Relaxed structures: Fm-3m Al(100) on Pm-3m Sr3SnO(100)

13 cells of Al(100) on 4 of Sr3SnO(100), with [05-1] along [010]; the film is strained by +1.2% and +1.2% in the plane and −1.2% along its normal. The learned potential PET-MAD placed the film on the substrate, for up to three pairs of terminations. DFT then relaxed up to 6 Å on each side of the interface, with the rest of the substrate held and the rest of the film rigid, and the same atoms of each slab alone.

The interface (Al78O12Sn12Sr36), relaxed in r2SCAN+rVV10:
138
Lattice="10.2621 0 0 0 10.2621 0 0 0 40.32" pbc="T T F"
Sr 2.561 2.565 7.068
Sr 7.692 2.565 7.068
Sr 2.561 7.697 7.068
Sr 7.692 7.697 7.068
Sn 5.126 0.001 7.427
Sn 10.257 0.001 7.427
Sn 5.126 5.132 7.427
Sn 10.257 5.132 7.427
Sr 2.563 0.001 9.809
Sr 7.694 0.001 9.809
O 2.562 2.564 9.775
Sr 5.128 2.568 9.811
O 7.693 2.564 9.775
Sr 10.259 2.568 9.811
Sr 2.563 5.132 9.809
Sr 7.694 5.132 9.809
O 2.562 7.695 9.775
Sr 5.128 7.699 9.811
O 7.693 7.695 9.775
Sr 10.259 7.699 9.811
Sn 0 0 12.41
Sn 5.131 0 12.41
Sr 2.566 2.566 12.41
Sr 7.697 2.566 12.41
Sn 0 5.131 12.41
Sn 5.131 5.131 12.41
Sr 2.566 7.697 12.41
Sr 7.697 7.697 12.41
Sr 2.566 0 14.975
Sr 7.697 0 14.975
Sr 0 2.566 14.975
O 2.566 2.566 14.975
Sr 5.131 2.566 14.975
O 7.697 2.566 14.975
Sr 2.566 5.131 14.975
Sr 7.697 5.131 14.975
Sr 0 7.697 14.975
O 2.566 7.697 14.975
Sr 5.131 7.697 14.975
O 7.697 7.697 14.975
Sr 2.573 2.554 17.538
Sr 7.689 2.576 17.538
Sr 2.572 7.691 17.541
Sr 7.691 7.704 17.541
Sn 0.003 0.003 17.604
Sn 5.137 0.001 17.59
Sn 5.128 5.129 17.59
Sn 10.26 5.13 17.604
O 2.57 2.548 19.893
O 7.692 2.585 19.894
O 2.574 7.685 19.891
O 7.694 7.71 19.892
Sr 0.003 2.577 20.14
Sr 10.255 7.697 20.131
Sr 7.695 0.04 20.167
Sr 5.128 2.551 20.197
Sr 2.584 5.102 20.158
Sr 7.621 5.133 20.17
Sr 5.142 7.699 20.176
Sr 2.631 10.248 20.169
Al 5.554 0.488 23.125
Al 4.822 4.516 23.133
Al 3.197 2.114 23.245
Al 7.188 2.879 23.222
Al 9.526 1.268 23.281
Al 0.869 3.719 23.304
Al 8.794 5.263 23.319
Al 6.399 6.837 23.318
Al 3.98 8.425 23.333
Al 1.601 9.988 23.346
Al 2.423 6.088 23.378
Al 0.067 7.625 23.441
Al 7.968 9.165 23.357
Al 3.629 0.155 25.237
Al 7.532 0.924 25.223
Al 1.25 1.72 25.247
Al 5.197 2.498 25.184
Al 9.133 3.271 25.238
Al 2.858 4.069 25.235
Al 6.763 4.841 25.225
Al 5.967 8.828 25.247
Al 0.461 5.632 25.3
Al 4.426 6.43 25.253
Al 8.334 7.218 25.296
Al 2.052 8.036 25.307
Al 9.919 9.623 25.297
Al 5.582 0.536 27.195
Al 9.521 1.319 27.204
Al 3.227 2.111 27.196
Al 7.162 2.884 27.193
Al 0.864 3.673 27.204
Al 4.811 4.459 27.195
Al 8.738 5.24 27.208
Al 2.445 6.047 27.21
Al 6.375 6.835 27.205
Al 0.061 7.628 27.218
Al 4.016 8.422 27.207
Al 7.941 9.208 27.207
Al 1.648 10.014 27.21
Al 3.615 0.129 29.154
Al 7.562 0.918 29.154
Al 1.247 1.707 29.154
Al 5.194 2.497 29.154
Al 9.141 3.286 29.154
Al 2.826 4.075 29.154
Al 6.773 4.865 29.154
Al 0.458 5.654 29.154
Al 4.404 6.444 29.154
Al 8.351 7.233 29.154
Al 2.036 8.022 29.154
Al 5.983 8.812 29.154
Al 9.93 9.601 29.154
Al 5.59 0.523 31.148
Al 9.537 1.313 31.148
Al 3.222 2.102 31.148
Al 7.168 2.891 31.148
Al 0.853 3.681 31.148
Al 4.8 4.47 31.148
Al 8.747 5.26 31.148
Al 2.432 6.049 31.148
Al 6.379 6.838 31.148
Al 0.064 7.628 31.148
Al 4.011 8.417 31.148
Al 7.958 9.207 31.148
Al 1.643 9.996 31.148
Al 3.617 0.127 33.16
Al 7.564 0.916 33.16
Al 1.249 1.706 33.16
Al 5.196 2.495 33.16
Al 9.143 3.284 33.16
Al 2.828 4.074 33.16
Al 6.775 4.863 33.16
Al 0.46 5.653 33.16
Al 4.407 6.442 33.16
Al 8.354 7.231 33.16
Al 2.038 8.021 33.16
Al 5.985 8.81 33.16
Al 9.932 9.6 33.16

The strained slab of Fm-3m Al(100) alone (Al78), relaxed in r2SCAN+rVV10:
78
Lattice="10.2621 0 0 0 10.2621 0 0 0 23.04" pbc="T T F"
Al 5.59 0.522 6.571
Al 9.537 1.312 6.571
Al 3.221 2.101 6.571
Al 7.169 2.891 6.571
Al 0.853 3.68 6.571
Al 4.8 4.47 6.571
Al 8.747 5.259 6.571
Al 2.432 6.048 6.571
Al 6.379 6.838 6.571
Al 0.064 7.627 6.571
Al 4.011 8.416 6.571
Al 7.958 9.206 6.571
Al 1.643 9.995 6.571
Al 3.616 0.128 8.568
Al 7.563 0.917 8.568
Al 1.248 1.707 8.568
Al 5.195 2.496 8.568
Al 9.142 3.285 8.568
Al 2.827 4.075 8.568
Al 6.774 4.864 8.568
Al 0.459 5.653 8.568
Al 4.405 6.443 8.568
Al 8.352 7.232 8.568
Al 2.037 8.022 8.568
Al 5.984 8.811 8.568
Al 9.931 9.601 8.568
Al 5.589 0.523 10.557
Al 9.536 1.312 10.557
Al 3.221 2.102 10.557
Al 7.168 2.891 10.557
Al 0.853 3.68 10.557
Al 4.8 4.47 10.557
Al 8.746 5.259 10.557
Al 2.431 6.048 10.557
Al 6.378 6.838 10.557
Al 0.063 7.627 10.557
Al 4.01 8.417 10.557
Al 7.957 9.206 10.557
Al 1.642 9.996 10.557
Al 3.615 0.128 12.52
Al 7.561 0.917 12.52
Al 1.246 1.707 12.52
Al 5.193 2.496 12.52
Al 9.14 3.286 12.52
Al 2.825 4.075 12.52
Al 6.772 4.864 12.52
Al 0.457 5.654 12.52
Al 4.404 6.443 12.52
Al 8.351 7.233 12.52
Al 2.036 8.022 12.52
Al 5.983 8.811 12.52
Al 9.93 9.601 12.52
Al 5.589 0.523 14.514
Al 9.536 1.312 14.514
Al 3.221 2.102 14.514
Al 7.168 2.891 14.514
Al 0.853 3.68 14.514
Al 4.8 4.47 14.514
Al 8.747 5.259 14.514
Al 2.432 6.048 14.514
Al 6.378 6.838 14.514
Al 0.063 7.627 14.514
Al 4.01 8.417 14.514
Al 7.957 9.206 14.514
Al 1.642 9.996 14.514
Al 3.617 0.127 16.526
Al 7.564 0.916 16.526
Al 1.248 1.705 16.526
Al 5.195 2.495 16.526
Al 9.142 3.284 16.526
Al 2.827 4.073 16.526
Al 6.774 4.863 16.526
Al 0.459 5.652 16.526
Al 4.406 6.442 16.526
Al 8.353 7.231 16.526
Al 2.038 8.02 16.526
Al 5.985 8.81 16.526
Al 9.932 9.599 16.526

The interface (Al78O12Sn12Sr36), relaxed in r2SCAN+rVV10:
138
Lattice="10.2621 0 0 0 10.2621 0 0 0 40.32" pbc="T T F"
Sr 5.123 2.56 7.393
Sr 10.254 2.56 7.393
Sr 2.558 5.125 7.384
Sr 7.689 5.125 7.384
Sr 5.123 7.691 7.393
Sr 10.254 7.691 7.393
Sr 2.558 10.256 7.384
Sr 7.689 10.256 7.384
O 2.562 2.559 7.558
O 7.693 2.559 7.558
O 2.562 7.69 7.558
O 7.693 7.69 7.558
Sn 5.129 0 9.886
Sn 10.26 0 9.886
Sn 5.129 5.131 9.886
Sn 10.26 5.131 9.886
Sr 2.563 2.562 9.989
Sr 7.694 2.562 9.989
Sr 2.563 7.693 9.989
Sr 7.694 7.693 9.989
Sr 2.566 0 12.565
Sr 7.697 0 12.565
Sr 0 2.566 12.565
O 2.566 2.566 12.565
Sr 5.131 2.566 12.565
O 7.697 2.566 12.565
Sr 2.566 5.131 12.565
Sr 7.697 5.131 12.565
Sr 0 7.697 12.565
O 2.566 7.697 12.565
Sr 5.131 7.697 12.565
O 7.697 7.697 12.565
Sn 0 0 15.131
Sn 5.131 0 15.131
Sr 2.566 2.566 15.131
Sr 7.697 2.566 15.131
Sn 0 5.131 15.131
Sn 5.131 5.131 15.131
Sr 2.566 7.697 15.131
Sr 7.697 7.697 15.131
Sr 2.568 0.023 17.673
Sr 7.685 0.001 17.665
O 7.71 2.548 17.675
O 2.531 2.576 17.674
Sr 5.123 2.582 17.713
Sr 10.254 2.571 17.664
Sr 2.566 5.147 17.671
Sr 7.702 5.128 17.686
Sr 0.005 7.708 17.666
O 2.563 7.731 17.662
Sr 5.138 7.705 17.651
O 7.714 7.706 17.661
Sn 5.137 5.147 20.004
Sn 5.123 0.057 20.176
Sn 0.003 5.181 20.211
Sr 7.723 2.525 20.303
Sr 2.49 2.624 20.3
Sr 2.613 7.732 20.262
Sr 7.692 7.696 20.267
Sn 10.245 10.239 20.28
Al 5.225 5.571 22.766
Al 8.378 0.016 22.878
Al 5.95 1.539 22.94
Al 1.318 4.763 22.856
Al 9.197 6.254 22.927
Al 0.462 8.691 22.905
Al 4.436 9.425 22.855
Al 9.976 2.38 22.974
Al 2.061 0.783 23.055
Al 3.646 3.179 23.187
Al 7.567 3.923 23.163
Al 6.826 7.892 23.233
Al 2.852 7.118 23.26
Al 0.063 0.385 24.912
Al 9.603 4.35 24.947
Al 4.04 1.162 24.979
Al 7.982 1.963 24.997
Al 1.662 2.767 25.008
Al 5.622 3.575 24.997
Al 3.275 5.131 25.014
Al 7.198 5.918 24.996
Al 0.853 6.695 24.975
Al 4.833 7.501 25.016
Al 8.798 8.3 24.98
Al 2.442 9.098 25
Al 6.38 9.902 24.962
Al 2.055 0.815 26.941
Al 6.016 1.603 26.944
Al 9.946 2.367 26.934
Al 1.284 4.742 26.938
Al 9.15 6.323 26.938
Al 0.497 8.69 26.934
Al 4.43 9.47 26.941
Al 8.374 10.26 26.93
Al 3.632 3.143 26.959
Al 7.609 3.933 26.951
Al 5.229 5.532 26.955
Al 2.841 7.117 26.959
Al 6.818 7.908 26.953
Al 0.09 0.4 28.899
Al 4.037 1.189 28.899
Al 7.984 1.979 28.899
Al 1.669 2.768 28.899
Al 5.616 3.557 28.899
Al 9.563 4.347 28.899
Al 3.248 5.136 28.899
Al 7.195 5.926 28.899
Al 0.88 6.715 28.899
Al 4.827 7.504 28.899
Al 8.774 8.294 28.899
Al 2.459 9.083 28.899
Al 6.406 9.873 28.899
Al 8.38 0.005 30.893
Al 2.065 0.794 30.893
Al 6.012 1.584 30.893
Al 9.959 2.373 30.893
Al 3.644 3.163 30.893
Al 7.591 3.952 30.893
Al 1.276 4.741 30.893
Al 5.223 5.531 30.893
Al 9.17 6.32 30.893
Al 2.854 7.11 30.893
Al 6.801 7.899 30.893
Al 0.486 8.688 30.893
Al 4.433 9.478 30.893
Al 0.092 0.398 32.905
Al 4.04 1.188 32.905
Al 7.987 1.977 32.905
Al 1.671 2.766 32.905
Al 5.618 3.556 32.905
Al 9.565 4.345 32.905
Al 3.25 5.135 32.905
Al 7.197 5.924 32.905
Al 0.882 6.713 32.905
Al 4.829 7.503 32.905
Al 8.776 8.292 32.905
Al 2.461 9.082 32.905
Al 6.408 9.871 32.905
